Relaxed structures from a DFT study of these cases:
- a 2-atom Al cluster on bare GaN(10-10)
- a single Al adatom on bare GaN(10-10)
- a 3-atom Al cluster on bare GaN(10-10)
- a 4-atom Al cluster on bare GaN(10-10)
- a 5-atom Al cluster on bare GaN(10-10)
- a 6-atom Al cluster on bare GaN(10-10)

They can include metastable forms and reference structures, such as a clean host or a free molecule. Learned potentials proposed many of the starting structures, and made any amorphous part.

A slab (AlGa48N48, net moment 1 μB), relaxed in r2SCAN+rVV10 with the first 48 atoms held:
97
Lattice="10.8451 0 0 -4.9375 9.0948 0 0 0 27.6" pbc="T T F"
N 8.517 0.959 2
N 0.464 2.475 2
N 3.256 3.991 2
N 6.048 5.507 2
N -2.005 7.022 2
N 0.787 8.538 2
Ga 1.319 0.9 2.248
Ga 4.111 2.416 2.248
Ga 6.903 3.932 2.248
Ga -1.15 5.448 2.248
Ga 1.642 6.964 2.248
Ga 4.434 8.479 2.248
Ga 6.825 0.746 2.797
Ga -1.228 2.262 2.797
Ga 1.564 3.778 2.797
Ga 4.356 5.293 2.797
Ga -3.697 6.809 2.797
Ga -0.904 8.325 2.797
N 3.105 0.939 2.882
N 5.898 2.455 2.882
N -2.156 3.97 2.882
N 0.637 5.486 2.882
N 3.429 7.002 2.882
N -4.624 8.518 2.882
N 7.118 0.207 4.729
N -0.935 1.723 4.729
N 1.857 3.238 4.729
N 4.649 4.754 4.729
N -3.404 6.27 4.729
N -0.612 7.786 4.729
Ga -0.011 0.02 4.779
Ga 2.781 1.536 4.779
Ga 5.573 3.052 4.779
Ga -2.48 4.567 4.779
Ga 0.312 6.083 4.779
Ga 3.105 7.599 4.779
N 1.699 0.199 5.649
Ga 8.215 1.514 5.622
N 4.491 1.715 5.649
Ga 0.162 3.03 5.622
N 7.284 3.231 5.649
Ga 2.955 4.546 5.622
N -0.77 4.747 5.649
Ga 5.747 6.062 5.622
N 2.023 6.263 5.649
Ga -2.306 7.578 5.622
N 4.815 7.778 5.649
Ga 0.486 9.093 5.622
Ga 1.391 0.761 7.509
N 8.52 0.956 7.483
Ga 4.188 2.274 7.507
N 0.469 2.482 7.486
Ga 6.981 3.795 7.51
N 3.258 3.988 7.474
Ga -1.072 5.301 7.505
N 6.039 5.506 7.486
Ga 1.718 6.825 7.494
N -2.004 7.018 7.483
Ga 4.515 8.334 7.505
N 0.787 8.539 7.482
Ga 6.806 0.786 8.347
Ga -0.928 8.363 8.347
N 3.087 0.966 8.398
Ga -1.239 2.294 8.355
N 5.884 2.485 8.398
Ga 1.573 3.808 8.382
N -2.166 3.998 8.408
Ga 4.326 5.303 8.382
N 0.633 5.513 8.394
Ga 7.128 6.837 8.355
N 3.408 7.019 8.394
N 6.203 8.542 8.408
N 7.134 0.18 10.245
N 1.881 3.232 10.249
N -0.597 7.757 10.245
Ga 2.786 1.512 10.329
N -0.921 1.697 10.259
Ga 5.59 3.034 10.329
Ga -2.456 4.537 10.344
N 4.641 4.731 10.25
Ga 0.317 6.041 10.267
N -3.39 6.244 10.259
Ga 3.137 7.572 10.267
Ga 5.909 9.078 10.344
Ga 5.344 0.147 10.877
Ga 8.137 1.659 10.885
Ga 0.105 3.169 10.883
Ga 5.663 6.187 10.883
Ga -2.384 7.723 10.885
N 1.696 0.2 11.131
N 4.489 1.719 11.107
N 7.284 3.234 11.131
N -0.751 4.754 11.134
N 2.008 6.288 11.138
N 4.798 7.766 11.134
Ga 2.974 4.511 11.244
Al 2.043 6.227 12.999

A slab (AlGa48N48, net moment 1 μB), relaxed in r2SCAN+rVV10 with the first 48 atoms held:
97
Lattice="10.8451 0 0 -4.9375 9.0948 0 0 0 27.6" pbc="T T F"
N 8.517 0.959 2
N 0.464 2.475 2
N 3.256 3.991 2
N 6.048 5.507 2
N -2.005 7.022 2
N 0.787 8.538 2
Ga 1.319 0.9 2.248
Ga 4.111 2.416 2.248
Ga 6.903 3.932 2.248
Ga -1.15 5.448 2.248
Ga 1.642 6.964 2.248
Ga 4.434 8.479 2.248
Ga 6.825 0.746 2.797
Ga -1.228 2.262 2.797
Ga 1.564 3.778 2.797
Ga 4.356 5.293 2.797
Ga -3.697 6.809 2.797
Ga -0.904 8.325 2.797
N 3.105 0.939 2.882
N 5.898 2.455 2.882
N -2.156 3.97 2.882
N 0.637 5.486 2.882
N 3.429 7.002 2.882
N -4.624 8.518 2.882
N 7.118 0.207 4.729
N -0.935 1.723 4.729
N 1.857 3.238 4.729
N 4.649 4.754 4.729
N -3.404 6.27 4.729
N -0.612 7.786 4.729
Ga -0.011 0.02 4.779
Ga 2.781 1.536 4.779
Ga 5.573 3.052 4.779
Ga -2.48 4.567 4.779
Ga 0.312 6.083 4.779
Ga 3.105 7.599 4.779
N 1.699 0.199 5.649
Ga 8.215 1.514 5.622
N 4.491 1.715 5.649
Ga 0.162 3.03 5.622
N 7.284 3.231 5.649
Ga 2.955 4.546 5.622
N -0.77 4.747 5.649
Ga 5.747 6.062 5.622
N 2.023 6.263 5.649
Ga -2.306 7.578 5.622
N 4.815 7.778 5.649
Ga 0.486 9.093 5.622
Ga 1.4 0.751 7.509
N 8.515 0.953 7.483
Ga 4.193 2.268 7.513
N 0.466 2.471 7.479
Ga 6.975 3.795 7.503
N 3.262 3.989 7.483
Ga -1.079 5.317 7.491
N 6.057 5.515 7.483
Ga 1.718 6.829 7.503
N -2.005 7.023 7.475
Ga 4.514 8.33 7.513
N 0.775 8.535 7.483
Ga 9.608 2.275 8.345
Ga 1.558 3.792 8.345
Ga 6.802 0.772 8.35
N 3.086 0.975 8.403
N 5.891 2.485 8.408
N -2.151 3.99 8.397
Ga 4.348 5.327 8.35
N 0.617 5.493 8.397
Ga -3.698 6.863 8.386
N 3.407 7.024 8.409
Ga -0.949 8.356 8.386
N -4.644 8.554 8.403
Ga 8.319 4.549 10.248
Ga 0.353 6.112 10.248
N -3.393 6.259 10.23
N -0.609 7.77 10.23
N 7.136 0.185 10.253
N -0.915 1.702 10.259
Ga 5.587 3.019 10.344
N 1.865 3.21 10.259
N 4.658 4.727 10.253
Ga 3.125 7.57 10.344
Ga 2.792 1.453 10.351
Ga -4.884 9.062 10.351
Ga 5.336 0.132 10.871
Ga 8.138 1.655 10.881
Ga 0.101 3.144 10.886
Ga 2.879 4.688 10.881
Ga 5.682 6.208 10.871
N 1.719 0.163 11.15
N 4.493 1.714 11.13
N 7.297 3.244 11.14
N 2.004 6.258 11.14
N 4.815 7.778 11.129
N -0.78 4.766 11.192
Ga -2.327 7.617 11.311
Al -1.272 5.672 12.79

A slab (AlGa48N48, net moment 1 μB), relaxed in PBEsol with the first 48 atoms held:
97
Lattice="10.8451 0 0 -4.9375 9.0948 0 0 0 27.6" pbc="T T F"
N 8.517 0.959 2
N 0.464 2.475 2
N 3.256 3.991 2
N 6.048 5.507 2
N -2.005 7.022 2
N 0.787 8.538 2
Ga 1.319 0.9 2.248
Ga 4.111 2.416 2.248
Ga 6.903 3.932 2.248
Ga -1.15 5.448 2.248
Ga 1.642 6.964 2.248
Ga 4.434 8.479 2.248
Ga 6.825 0.746 2.797
Ga -1.228 2.262 2.797
Ga 1.564 3.778 2.797
Ga 4.356 5.293 2.797
Ga -3.697 6.809 2.797
Ga -0.904 8.325 2.797
N 3.105 0.939 2.882
N 5.898 2.455 2.882
N -2.156 3.97 2.882
N 0.637 5.486 2.882
N 3.429 7.002 2.882
N -4.624 8.518 2.882
N 7.118 0.207 4.729
N -0.935 1.723 4.729
N 1.857 3.238 4.729
N 4.649 4.754 4.729
N -3.404 6.27 4.729
N -0.612 7.786 4.729
Ga -0.011 0.02 4.779
Ga 2.781 1.536 4.779
Ga 5.573 3.052 4.779
Ga -2.48 4.567 4.779
Ga 0.312 6.083 4.779
Ga 3.105 7.599 4.779
N 1.699 0.199 5.649
Ga 8.215 1.514 5.622
N 4.491 1.715 5.649
Ga 0.162 3.03 5.622
N 7.284 3.231 5.649
Ga 2.955 4.546 5.622
N -0.77 4.747 5.649
Ga 5.747 6.062 5.622
N 2.023 6.263 5.649
Ga -2.306 7.578 5.622
N 4.815 7.778 5.649
Ga 0.486 9.093 5.622
Ga 1.399 0.752 7.512
N 8.515 0.954 7.486
Ga 4.193 2.268 7.516
N 0.465 2.472 7.483
Ga 6.975 3.795 7.507
N 3.261 3.99 7.486
Ga -1.079 5.317 7.495
N 6.056 5.515 7.487
Ga 1.718 6.829 7.507
N -2.006 7.024 7.479
Ga 4.514 8.33 7.516
N 0.775 8.536 7.487
Ga 6.802 0.771 8.359
N 3.086 0.976 8.412
Ga 9.608 2.275 8.353
N 5.891 2.486 8.418
Ga 1.558 3.793 8.353
N -2.152 3.992 8.407
Ga 4.348 5.327 8.359
N 0.617 5.495 8.407
Ga -3.699 6.862 8.393
N 3.406 7.025 8.418
Ga -0.947 8.356 8.393
N -4.644 8.554 8.412
N -3.39 6.261 10.243
N -0.611 7.769 10.243
N 7.137 0.184 10.264
N -0.916 1.697 10.269
N 1.868 3.208 10.269
Ga 8.319 4.547 10.261
N 4.658 4.726 10.264
Ga 0.355 6.111 10.261
Ga 2.793 1.453 10.359
Ga 5.586 3.018 10.354
Ga 3.126 7.57 10.354
Ga -4.886 9.06 10.359
Ga 5.334 0.137 10.877
Ga 8.134 1.661 10.888
Ga 0.101 3.143 10.892
Ga 2.876 4.694 10.888
Ga 5.679 6.212 10.877
N 1.715 0.17 11.172
N 4.489 1.719 11.153
N 7.293 3.25 11.166
N -0.778 4.763 11.209
N 2.001 6.264 11.166
N 4.812 7.782 11.153
Ga -2.331 7.623 11.313
Al -1.279 5.684 12.801

A slab (AlGa48N48, net moment 1 μB), relaxed in rev-vdW-DF2 with the first 48 atoms held:
97
Lattice="10.8451 0 0 -4.9375 9.0948 0 0 0 27.6" pbc="T T F"
N 8.517 0.959 2
N 0.464 2.475 2
N 3.256 3.991 2
N 6.048 5.507 2
N -2.005 7.022 2
N 0.787 8.538 2
Ga 1.319 0.9 2.248
Ga 4.111 2.416 2.248
Ga 6.903 3.932 2.248
Ga -1.15 5.448 2.248
Ga 1.642 6.964 2.248
Ga 4.434 8.479 2.248
Ga 6.825 0.746 2.797
Ga -1.228 2.262 2.797
Ga 1.564 3.778 2.797
Ga 4.356 5.293 2.797
Ga -3.697 6.809 2.797
Ga -0.904 8.325 2.797
N 3.105 0.939 2.882
N 5.898 2.455 2.882
N -2.156 3.97 2.882
N 0.637 5.486 2.882
N 3.429 7.002 2.882
N -4.624 8.518 2.882
N 7.118 0.207 4.729
N -0.935 1.723 4.729
N 1.857 3.238 4.729
N 4.649 4.754 4.729
N -3.404 6.27 4.729
N -0.612 7.786 4.729
Ga -0.011 0.02 4.779
Ga 2.781 1.536 4.779
Ga 5.573 3.052 4.779
Ga -2.48 4.567 4.779
Ga 0.312 6.083 4.779
Ga 3.105 7.599 4.779
N 1.699 0.199 5.649
Ga 8.215 1.514 5.622
N 4.491 1.715 5.649
Ga 0.162 3.03 5.622
N 7.284 3.231 5.649
Ga 2.955 4.546 5.622
N -0.77 4.747 5.649
Ga 5.747 6.062 5.622
N 2.023 6.263 5.649
Ga -2.306 7.578 5.622
N 4.815 7.778 5.649
Ga 0.486 9.093 5.622
Ga 1.401 0.748 7.531
N 8.515 0.955 7.5
Ga 4.195 2.265 7.535
N 0.465 2.472 7.497
Ga 6.976 3.792 7.526
N 3.261 3.99 7.5
Ga -1.077 5.313 7.513
N 6.056 5.517 7.502
Ga 1.72 6.826 7.526
N -2.006 7.025 7.494
Ga 4.515 8.326 7.535
N 0.774 8.537 7.502
Ga 6.805 0.768 8.393
Ga 9.61 2.271 8.387
Ga 1.56 3.789 8.386
N -2.152 3.992 8.443
Ga 4.349 5.322 8.393
N 0.617 5.495 8.443
Ga -3.696 6.856 8.43
Ga -0.944 8.35 8.43
N 3.086 0.975 8.45
N 5.891 2.486 8.457
N 3.406 7.025 8.457
N -4.644 8.554 8.45
N 7.136 0.184 10.31
N -0.917 1.696 10.313
N 1.869 3.209 10.313
Ga 8.326 4.544 10.312
N 4.658 4.726 10.31
Ga 0.353 6.103 10.312
N -3.384 6.264 10.293
N -0.617 7.766 10.293
Ga 2.795 1.45 10.413
Ga 5.589 3.015 10.409
Ga 3.127 7.566 10.409
Ga -4.884 9.057 10.413
Ga 5.338 0.126 10.962
Ga 8.139 1.652 10.976
Ga 0.11 3.127 10.98
Ga 2.881 4.685 10.976
Ga 5.687 6.203 10.962
N 1.711 0.178 11.25
N 4.49 1.719 11.23
N 7.295 3.254 11.241
N 1.997 6.265 11.24
N 4.812 7.782 11.23
N -0.776 4.76 11.288
Ga -2.329 7.62 11.405
Al -1.265 5.66 12.904

A slab (Al2Ga48N48), relaxed in r2SCAN+rVV10 with the first 48 atoms held:
98
Lattice="10.8451 0 0 -4.9375 9.0948 0 0 0 27.6" pbc="T T F"
N 8.517 0.959 2
N 0.464 2.475 2
N 3.256 3.991 2
N 6.048 5.507 2
N -2.005 7.022 2
N 0.787 8.538 2
Ga 1.319 0.9 2.248
Ga 4.111 2.416 2.248
Ga 6.903 3.932 2.248
Ga -1.15 5.448 2.248
Ga 1.642 6.964 2.248
Ga 4.434 8.479 2.248
Ga 6.825 0.746 2.797
Ga -1.228 2.262 2.797
Ga 1.564 3.778 2.797
Ga 4.356 5.293 2.797
Ga -3.697 6.809 2.797
Ga -0.904 8.325 2.797
N 3.105 0.939 2.882
N 5.898 2.455 2.882
N -2.156 3.97 2.882
N 0.637 5.486 2.882
N 3.429 7.002 2.882
N -4.624 8.518 2.882
N 7.118 0.207 4.729
N -0.935 1.723 4.729
N 1.857 3.238 4.729
N 4.649 4.754 4.729
N -3.404 6.27 4.729
N -0.612 7.786 4.729
Ga -0.011 0.02 4.779
Ga 2.781 1.536 4.779
Ga 5.573 3.052 4.779
Ga -2.48 4.567 4.779
Ga 0.312 6.083 4.779
Ga 3.105 7.599 4.779
N 1.699 0.199 5.649
Ga 8.215 1.514 5.622
N 4.491 1.715 5.649
Ga 0.162 3.03 5.622
N 7.284 3.231 5.649
Ga 2.955 4.546 5.622
N -0.77 4.747 5.649
Ga 5.747 6.062 5.622
N 2.023 6.263 5.649
Ga -2.306 7.578 5.622
N 4.815 7.778 5.649
Ga 0.486 9.093 5.622
Ga 1.393 0.761 7.506
N 8.523 0.956 7.48
Ga 4.173 2.289 7.488
N 0.475 2.485 7.482
Ga 6.976 3.811 7.488
N 3.266 4.003 7.479
Ga -1.073 5.31 7.506
N 6.033 5.505 7.48
Ga 1.726 6.809 7.514
N -2.02 7.018 7.482
Ga 4.519 8.325 7.514
N 0.787 8.531 7.48
Ga 6.829 0.739 8.342
Ga -1.227 2.282 8.345
Ga -0.921 8.335 8.344
N 3.112 0.963 8.403
N 5.898 2.453 8.393
Ga 1.571 3.832 8.383
N 8.666 3.978 8.402
Ga 4.332 5.338 8.432
N 0.61 5.518 8.406
Ga 7.1 6.833 8.385
N 3.406 7.043 8.407
N -4.637 8.557 8.406
Ga 5.559 3.078 10.175
N 1.859 3.226 10.225
N -3.393 6.261 10.227
N 7.131 0.182 10.269
Ga 2.722 1.514 10.268
N 9.914 1.694 10.26
Ga -2.427 4.605 10.267
N 4.65 4.751 10.252
N -0.59 7.765 10.258
Ga 0.377 6.035 10.353
Ga 3.167 7.484 10.367
Ga 5.902 9.035 10.353
Ga 5.364 0.104 10.886
Ga 8.159 1.623 10.886
Ga 0.099 3.176 10.869
Ga -2.393 7.711 10.869
N 1.707 0.205 11.144
N -0.778 4.744 11.144
N 4.474 1.722 11.188
N 7.287 3.251 11.186
N 2.036 6.229 11.153
N 4.835 7.748 11.152
Ga 2.915 4.584 11.314
Ga 5.737 6.115 11.314
Al 4.213 2.847 12.71
Al 6.487 4.08 12.709

A slab (Al2Ga48N48), relaxed in r2SCAN+rVV10 with the first 48 atoms held:
98
Lattice="10.8451 0 0 -4.9375 9.0948 0 0 0 27.6" pbc="T T F"
N 8.517 0.959 2
N 0.464 2.475 2
N 3.256 3.991 2
N 6.048 5.507 2
N -2.005 7.022 2
N 0.787 8.538 2
Ga 1.319 0.9 2.248
Ga 4.111 2.416 2.248
Ga 6.903 3.932 2.248
Ga -1.15 5.448 2.248
Ga 1.642 6.964 2.248
Ga 4.434 8.479 2.248
Ga 6.825 0.746 2.797
Ga -1.228 2.262 2.797
Ga 1.564 3.778 2.797
Ga 4.356 5.293 2.797
Ga -3.697 6.809 2.797
Ga -0.904 8.325 2.797
N 3.105 0.939 2.882
N 5.898 2.455 2.882
N -2.156 3.97 2.882
N 0.637 5.486 2.882
N 3.429 7.002 2.882
N -4.624 8.518 2.882
N 7.118 0.207 4.729
N -0.935 1.723 4.729
N 1.857 3.238 4.729
N 4.649 4.754 4.729
N -3.404 6.27 4.729
N -0.612 7.786 4.729
Ga -0.011 0.02 4.779
Ga 2.781 1.536 4.779
Ga 5.573 3.052 4.779
Ga -2.48 4.567 4.779
Ga 0.312 6.083 4.779
Ga 3.105 7.599 4.779
N 1.699 0.199 5.649
Ga 8.215 1.514 5.622
N 4.491 1.715 5.649
Ga 0.162 3.03 5.622
N 7.284 3.231 5.649
Ga 2.955 4.546 5.622
N -0.77 4.747 5.649
Ga 5.747 6.062 5.622
N 2.023 6.263 5.649
Ga -2.306 7.578 5.622
N 4.815 7.778 5.649
Ga 0.486 9.093 5.622
Ga 1.383 0.764 7.484
N 8.511 0.969 7.493
Ga 4.191 2.288 7.485
N 0.459 2.472 7.477
Ga 6.985 3.781 7.511
N 3.243 3.989 7.484
Ga -1.078 5.304 7.507
N 6.051 5.503 7.484
Ga 1.724 6.818 7.51
N -2 7.027 7.479
Ga 4.505 8.352 7.507
N 0.799 8.536 7.472
Ga 4.335 5.327 8.345
Ga -3.701 6.831 8.347
Ga 6.798 0.757 8.392
N 3.099 0.939 8.363
Ga -1.237 2.309 8.392
N 5.871 2.47 8.405
Ga 1.511 3.814 8.376
N 8.667 4.006 8.409
N 0.614 5.521 8.395
N 3.424 7.035 8.405
Ga -0.879 8.333 8.37
N -4.621 8.546 8.414
Ga 2.83 1.569 10.146
N -0.931 1.716 10.245
N 1.849 3.216 10.231
N 4.672 4.732 10.245
N -0.584 7.771 10.235
Ga 10.793 0.01 10.283
N 7.105 0.176 10.27
Ga 5.609 3.021 10.294
Ga 0.307 6.008 10.336
N -3.38 6.263 10.265
Ga 3.123 7.577 10.337
Ga -2.428 4.518 10.353
Ga 2.866 4.684 10.848
Ga 8.136 1.644 10.878
Ga 5.671 6.207 10.874
Ga -2.334 7.698 10.881
N 4.46 1.733 11.111
N 7.272 3.225 11.138
N 2.02 6.262 11.107
N 4.829 7.79 11.149
N 1.709 0.238 11.194
N -0.763 4.721 11.154
Ga 0.104 3.08 11.31
Ga 0.538 9.011 11.284
Al 1.51 1.429 12.674
Al 4.149 1.192 12.87

A slab (Al2Ga48N48), relaxed in PBEsol with the first 48 atoms held:
98
Lattice="10.8451 0 0 -4.9375 9.0948 0 0 0 27.6" pbc="T T F"
N 8.517 0.959 2
N 0.464 2.475 2
N 3.256 3.991 2
N 6.048 5.507 2
N -2.005 7.022 2
N 0.787 8.538 2
Ga 1.319 0.9 2.248
Ga 4.111 2.416 2.248
Ga 6.903 3.932 2.248
Ga -1.15 5.448 2.248
Ga 1.642 6.964 2.248
Ga 4.434 8.479 2.248
Ga 6.825 0.746 2.797
Ga -1.228 2.262 2.797
Ga 1.564 3.778 2.797
Ga 4.356 5.293 2.797
Ga -3.697 6.809 2.797
Ga -0.904 8.325 2.797
N 3.105 0.939 2.882
N 5.898 2.455 2.882
N -2.156 3.97 2.882
N 0.637 5.486 2.882
N 3.429 7.002 2.882
N -4.624 8.518 2.882
N 7.118 0.207 4.729
N -0.935 1.723 4.729
N 1.857 3.238 4.729
N 4.649 4.754 4.729
N -3.404 6.27 4.729
N -0.612 7.786 4.729
Ga -0.011 0.02 4.779
Ga 2.781 1.536 4.779
Ga 5.573 3.052 4.779
Ga -2.48 4.567 4.779
Ga 0.312 6.083 4.779
Ga 3.105 7.599 4.779
N 1.699 0.199 5.649
Ga 8.215 1.514 5.622
N 4.491 1.715 5.649
Ga 0.162 3.03 5.622
N 7.284 3.231 5.649
Ga 2.955 4.546 5.622
N -0.77 4.747 5.649
Ga 5.747 6.062 5.622
N 2.023 6.263 5.649
Ga -2.306 7.578 5.622
N 4.815 7.778 5.649
Ga 0.486 9.093 5.622
Ga 1.383 0.763 7.49
N 8.511 0.97 7.496
Ga 4.191 2.287 7.49
N 0.459 2.473 7.481
Ga 6.985 3.781 7.515
N 3.243 3.99 7.488
Ga -1.078 5.304 7.511
N 6.051 5.503 7.488
Ga 1.724 6.818 7.514
N -2 7.027 7.482
Ga 4.505 8.352 7.511
N 0.799 8.537 7.476
Ga 6.799 0.756 8.4
N 3.098 0.94 8.373
Ga -1.237 2.308 8.4
N 5.871 2.471 8.415
Ga 1.513 3.813 8.384
N 8.667 4.007 8.419
Ga 4.335 5.326 8.353
N 0.614 5.521 8.404
Ga -3.7 6.832 8.356
N 3.423 7.036 8.415
Ga -0.88 8.332 8.377
N -4.622 8.547 8.423
Ga 2.831 1.568 10.162
N 1.848 3.216 10.245
N -0.582 7.768 10.243
Ga 10.794 0.01 10.295
N 7.104 0.177 10.282
N -0.929 1.717 10.258
Ga 5.609 3.021 10.305
N 4.673 4.732 10.257
Ga 0.308 6.007 10.346
N -3.379 6.261 10.276
Ga 3.123 7.578 10.347
Ga -2.428 4.519 10.363
Ga 8.134 1.65 10.884
Ga 2.865 4.69 10.855
Ga 5.669 6.214 10.88
Ga -2.333 7.7 10.893
N 4.462 1.736 11.13
N 2.017 6.268 11.13
N 1.706 0.237 11.21
N 7.27 3.231 11.159
N -0.767 4.729 11.18
N 4.825 7.795 11.172
Ga 0.102 3.086 11.314
Ga 0.535 9.01 11.297
Al 1.508 1.449 12.685
Al 4.135 1.177 12.891

A slab (Al2Ga48N48), relaxed in rev-vdW-DF2 with the first 48 atoms held:
98
Lattice="10.8451 0 0 -4.9375 9.0948 0 0 0 27.6" pbc="T T F"
N 8.517 0.959 2
N 0.464 2.475 2
N 3.256 3.991 2
N 6.048 5.507 2
N -2.005 7.022 2
N 0.787 8.538 2
Ga 1.319 0.9 2.248
Ga 4.111 2.416 2.248
Ga 6.903 3.932 2.248
Ga -1.15 5.448 2.248
Ga 1.642 6.964 2.248
Ga 4.434 8.479 2.248
Ga 6.825 0.746 2.797
Ga -1.228 2.262 2.797
Ga 1.564 3.778 2.797
Ga 4.356 5.293 2.797
Ga -3.697 6.809 2.797
Ga -0.904 8.325 2.797
N 3.105 0.939 2.882
N 5.898 2.455 2.882
N -2.156 3.97 2.882
N 0.637 5.486 2.882
N 3.429 7.002 2.882
N -4.624 8.518 2.882
N 7.118 0.207 4.729
N -0.935 1.723 4.729
N 1.857 3.238 4.729
N 4.649 4.754 4.729
N -3.404 6.27 4.729
N -0.612 7.786 4.729
Ga -0.011 0.02 4.779
Ga 2.781 1.536 4.779
Ga 5.573 3.052 4.779
Ga -2.48 4.567 4.779
Ga 0.312 6.083 4.779
Ga 3.105 7.599 4.779
N 1.699 0.199 5.649
Ga 8.215 1.514 5.622
N 4.491 1.715 5.649
Ga 0.162 3.03 5.622
N 7.284 3.231 5.649
Ga 2.955 4.546 5.622
N -0.77 4.747 5.649
Ga 5.747 6.062 5.622
N 2.023 6.263 5.649
Ga -2.306 7.578 5.622
N 4.815 7.778 5.649
Ga 0.486 9.093 5.622
Ga 1.386 0.759 7.508
N 8.511 0.97 7.512
Ga 4.193 2.283 7.509
N 0.459 2.473 7.495
Ga 6.987 3.777 7.534
N 3.243 3.99 7.502
Ga -1.076 5.301 7.529
N 6.051 5.503 7.501
Ga 1.726 6.815 7.532
N -2 7.028 7.497
Ga 4.508 8.348 7.53
N 0.798 8.537 7.49
Ga 6.801 0.752 8.433
N 3.098 0.941 8.413
Ga -1.234 2.303 8.434
Ga 1.516 3.808 8.417
Ga 4.338 5.321 8.386
N 0.614 5.521 8.441
Ga -3.699 6.827 8.389
Ga -0.878 8.328 8.413
N 5.87 2.47 8.454
N 8.667 4.006 8.457
N 3.424 7.036 8.452
N -4.621 8.546 8.461
Ga 2.831 1.56 10.217
Ga 10.801 0.005 10.348
N 7.105 0.175 10.326
N -0.923 1.72 10.306
N 1.84 3.214 10.29
N 4.673 4.729 10.301
N -3.381 6.259 10.319
N -0.578 7.772 10.291
Ga 5.609 3.012 10.361
Ga -2.429 4.515 10.417
Ga 0.309 6.005 10.396
Ga 3.127 7.574 10.399
Ga 2.868 4.678 10.935
Ga 8.141 1.639 10.969
Ga 5.673 6.202 10.969
Ga -2.325 7.684 10.977
N 4.454 1.736 11.211
N 7.268 3.228 11.236
N 2.018 6.266 11.202
N 4.827 7.797 11.249
N 1.71 0.234 11.29
N -0.771 4.735 11.255
Ga 0.105 3.082 11.397
Ga 0.546 8.997 11.38
Al 1.503 1.419 12.79
Al 4.158 1.2 12.987

A slab (Al3Ga48N48, net moment 1 μB), relaxed in r2SCAN+rVV10 with the first 48 atoms held:
99
Lattice="10.8451 0 0 -4.9375 9.0948 0 0 0 27.6" pbc="T T F"
N 8.517 0.959 2
N 0.464 2.475 2
N 3.256 3.991 2
N 6.048 5.507 2
N -2.005 7.022 2
N 0.787 8.538 2
Ga 1.319 0.9 2.248
Ga 4.111 2.416 2.248
Ga 6.903 3.932 2.248
Ga -1.15 5.448 2.248
Ga 1.642 6.964 2.248
Ga 4.434 8.479 2.248
Ga 6.825 0.746 2.797
Ga -1.228 2.262 2.797
Ga 1.564 3.778 2.797
Ga 4.356 5.293 2.797
Ga -3.697 6.809 2.797
Ga -0.904 8.325 2.797
N 3.105 0.939 2.882
N 5.898 2.455 2.882
N -2.156 3.97 2.882
N 0.637 5.486 2.882
N 3.429 7.002 2.882
N -4.624 8.518 2.882
N 7.118 0.207 4.729
N -0.935 1.723 4.729
N 1.857 3.238 4.729
N 4.649 4.754 4.729
N -3.404 6.27 4.729
N -0.612 7.786 4.729
Ga -0.011 0.02 4.779
Ga 2.781 1.536 4.779
Ga 5.573 3.052 4.779
Ga -2.48 4.567 4.779
Ga 0.312 6.083 4.779
Ga 3.105 7.599 4.779
N 1.699 0.199 5.649
Ga 8.215 1.514 5.622
N 4.491 1.715 5.649
Ga 0.162 3.03 5.622
N 7.284 3.231 5.649
Ga 2.955 4.546 5.622
N -0.77 4.747 5.649
Ga 5.747 6.062 5.622
N 2.023 6.263 5.649
Ga -2.306 7.578 5.622
N 4.815 7.778 5.649
Ga 0.486 9.093 5.622
N 8.531 0.971 7.459
Ga 4.15 2.262 7.476
N 0.447 2.47 7.514
Ga 7.016 3.815 7.477
N 3.236 3.982 7.471
N 6.078 5.518 7.466
Ga 1.673 6.819 7.469
N -2.006 7.034 7.526
Ga 4.541 8.376 7.469
N 0.765 8.529 7.458
Ga 1.402 0.751 7.557
Ga -1.077 5.307 7.56
N 3.425 7.003 8.249
Ga 6.805 0.775 8.321
N 5.886 2.475 8.261
Ga 4.363 5.321 8.289
Ga 9.57 2.269 8.435
Ga 1.541 3.799 8.378
Ga 7.124 6.827 8.43
Ga -0.889 8.362 8.439
N 3.11 0.98 8.475
N 8.657 3.994 8.475
N 0.642 5.529 8.481
N 6.187 8.538 8.467
Ga 5.585 3.036 10.037
Ga 3.101 7.643 9.981
N 7.11 0.198 10.083
N 4.67 4.744 10.121
N 9.874 1.693 10.325
N 1.881 3.223 10.306
N 7.405 6.239 10.337
N -0.569 7.805 10.339
Ga 2.865 1.511 10.424
Ga 8.334 4.507 10.426
Ga 0.332 6.09 10.43
Ga 5.889 9.086 10.403
Ga 0.072 3.15 10.924
Ga 2.949 4.673 10.856
Ga -2.372 7.701 10.933
N 4.673 7.728 11.144
N 1.709 0.197 11.164
N 4.62 1.832 11.194
N 7.14 3.172 11.166
N -0.77 4.742 11.174
Ga 5.657 6.051 11.204
N 2.179 6.34 11.204
Ga 5.535 0 11.322
Ga 8.159 1.413 11.3
Al 5.938 2.446 12.519
Al 3.316 7.389 12.493
Al 7.055 0.329 13.401
